Relaxed point defects in TeCd4Be3Si3O12 (P-43n)

Each is one defect in a periodic cell, named by the atoms that it adds and removes. Nearby atoms may have rearranged, and its site needn't be the most stable one. Unless it was free, the lattice is the bulk crystal's, which may come from another functional.

Si in place of one Cd atom (Be12Cd15O48Si13Te4, charge +2), loosely relaxed in r2SCAN:
92
Lattice="8.5903 8.5903 0 8.5903 0 -8.5903 0 8.5903 -8.5903" pbc="T T T"
Te 8.797 8.83 -16.945
Cd 15.603 15.636 -15.581
Si 10.322 10.34 -15.43
O 10.126 9.858 -13.879
O 7.249 7.36 -13.411
Si 10.838 8.583 -13.02
Be 8.534 6.516 -12.918
Te 12.894 12.913 -12.862
Si 6.388 8.609 -12.823
Be 8.262 10.929 -12.687
O 9.766 7.511 -12.468
O 7.326 9.81 -12.227
O 11.645 9.197 -11.758
O 8.071 5.645 -11.627
O 9.103 11.64 -11.586
O 5.54 8.091 -11.534
Cd 5.89 5.909 -11.272
Cd 11.297 11.346 -11.279
Si 8.591 4.36 -10.776
Be 12.89 8.616 -10.786
Be 4.247 8.552 -10.665
Si 8.555 12.889 -10.663
Cd 10.111 7.148 -10.291
Cd 15.616 10.19 -10.149
Cd 10.176 15.618 -10.137
Cd 6.87 10.128 -10.031
O 7.341 3.772 -9.917
O 12.309 7.374 -9.882
O 13.421 9.851 -9.875
O 9.791 4.955 -9.835
O 3.757 7.263 -9.824
O 7.28 12.326 -9.808
O 9.804 13.449 -9.779
O 4.694 9.783 -9.669
O 5.629 5.554 -9.093
O 11.611 11.624 -9.122
Be 10.913 4.496 -8.902
Be 6.5 4.263 -8.63
Si 4.344 6.405 -8.572
Si 12.871 6.518 -8.608
Si 12.887 10.741 -8.616
Si 4.145 10.856 -8.596
Be 6.377 12.906 -8.564
Be 10.742 12.892 -8.564
Te 8.614 8.638 -8.546
O 5.58 3.028 -8.114
O 11.619 5.599 -8.059
O 3.104 5.512 -8.02
O 5.412 11.657 -7.983
O 7.495 4.714 -7.399
O 4.939 7.346 -7.372
O 13.433 7.4 -7.359
O 12.377 9.894 -7.315
O 3.282 10.149 -7.321
O 9.85 12.396 -7.285
O 7.289 13.44 -7.332
Cd 7.133 6.89 -7.052
O 9.842 3.3 -7.033
Cd 10.205 10.223 -6.955
Be 12.873 8.616 -6.423
Si 8.545 12.902 -6.439
Si 8.565 4.161 -6.326
Be 4.477 8.277 -6.25
Cd 5.701 2.705 -5.944
Cd 2.627 5.719 -5.885
Cd 11.326 5.903 -5.867
Cd 5.886 11.312 -5.833
O 0.457 5.596 -5.564
O 11.604 8.06 -5.555
O 8.042 11.625 -5.557
O 5.491 0.572 -5.468
O 9.178 5.425 -5.522
O 3.176 7.868 -5.543
O 5.576 9.12 -5.538
O 7.851 3.049 -5.395
O 7.359 7.3 -4.857
O 9.875 9.864 -4.785
Te 4.301 4.317 -4.274
Be 8.599 6.394 -4.273
Si 6.5 8.57 -4.291
Si 10.724 8.563 -4.276
Be 8.598 10.757 -4.288
O 9.835 7.304 -3.742
O 7.379 9.823 -3.732
O 0.554 3.121 -3.08
O 3.014 0.478 -2.996
O 8.039 5.539 -3
O 5.575 8.056 -3.048
Cd 2.69 2.647 -2.871
Cd 5.878 5.895 -2.693
O 3.037 3.2 -0.721
O 5.518 5.587 -0.533

Si in place of one Be atom (Be11Cd16O48Si13Te4, charge +2), loosely relaxed in r2SCAN:
92
Lattice="8.5903 8.5903 0 8.5903 0 -8.5903 0 8.5903 -8.5903" pbc="T T T"
Cd 10.119 9.908 -15.555
Cd 15.59 15.572 -15.555
O 7.333 7.332 -13.408
O 9.856 9.852 -13.401
Be 8.592 6.45 -12.894
Si 6.442 8.59 -12.886
Si 10.748 8.591 -12.885
Be 8.591 10.731 -12.878
Te 12.95 12.809 -12.825
O 9.859 7.326 -12.371
O 7.33 9.852 -12.366
O 8.08 5.59 -11.595
O 5.553 8.066 -11.626
O 11.606 9.102 -11.6
O 9.112 11.616 -11.626
Cd 5.878 5.912 -11.283
Cd 11.275 11.293 -11.266
Si 8.566 4.301 -10.767
Be 4.293 8.582 -10.746
Be 12.884 8.587 -10.732
Si 8.588 12.88 -10.739
Cd 10.119 7.271 -10.217
Cd 6.996 10.203 -10.219
Cd 15.544 10.194 -10.196
Cd 10.21 15.555 -10.191
O 3.775 7.33 -9.859
O 4.801 9.883 -9.888
O 7.317 12.366 -9.854
O 9.85 13.403 -9.855
O 7.369 3.76 -9.831
O 9.836 4.879 -9.806
O 12.299 7.323 -9.814
O 13.403 9.832 -9.838
O 5.566 5.557 -9.113
O 11.628 11.625 -9.111
Be 6.438 4.294 -8.591
Si 10.737 4.296 -8.589
Si 4.297 6.442 -8.596
Si 12.908 6.471 -8.585
Si 4.319 10.71 -8.596
Si 12.887 10.738 -8.585
Be 6.446 12.885 -8.59
Be 10.738 12.887 -8.591
Te 8.527 8.641 -8.524
O 5.569 3.03 -8.069
O 3.034 5.561 -8.072
O 5.518 11.643 -8.054
O 11.634 5.515 -8.005
O 9.838 3.711 -7.373
O 7.371 4.832 -7.352
O 3.709 9.856 -7.368
O 4.815 7.349 -7.343
O 13.394 7.3 -7.296
O 12.365 9.85 -7.323
O 9.849 12.368 -7.327
O 7.317 13.407 -7.327
Cd 6.954 6.986 -6.982
Cd 10.211 10.219 -6.985
Si 8.566 4.291 -6.414
Be 4.294 8.594 -6.449
Be 12.884 8.598 -6.436
Si 8.588 12.892 -6.442
Cd 5.88 2.676 -5.898
Cd 2.682 5.89 -5.914
Cd 5.925 11.284 -5.892
O 5.554 0.522 -5.556
O 8.081 3.001 -5.586
O 9.176 5.52 -5.563
O 0.521 5.566 -5.557
Cd 11.361 5.916 -5.606
O 3.016 8.081 -5.58
O 11.618 8.075 -5.559
O 5.546 9.124 -5.555
O 8.07 11.64 -5.535
O 7.341 7.333 -4.829
O 9.866 9.874 -4.804
Te 4.356 4.371 -4.362
Be 8.591 6.436 -4.299
Si 6.442 8.591 -4.295
Si 10.728 8.59 -4.295
Be 8.59 10.745 -4.29
O 9.871 7.304 -3.787
O 7.337 9.851 -3.762
O 8.069 5.541 -3.055
O 3.027 0.516 -3.033
Cd 2.774 2.676 -2.98
O 0.587 3.071 -3.027
O 5.545 8.055 -3.036
Cd 5.923 5.894 -2.698
O 3.049 3.082 -0.584
O 5.511 5.532 -0.538
Te 8.524 8.535 -0.082
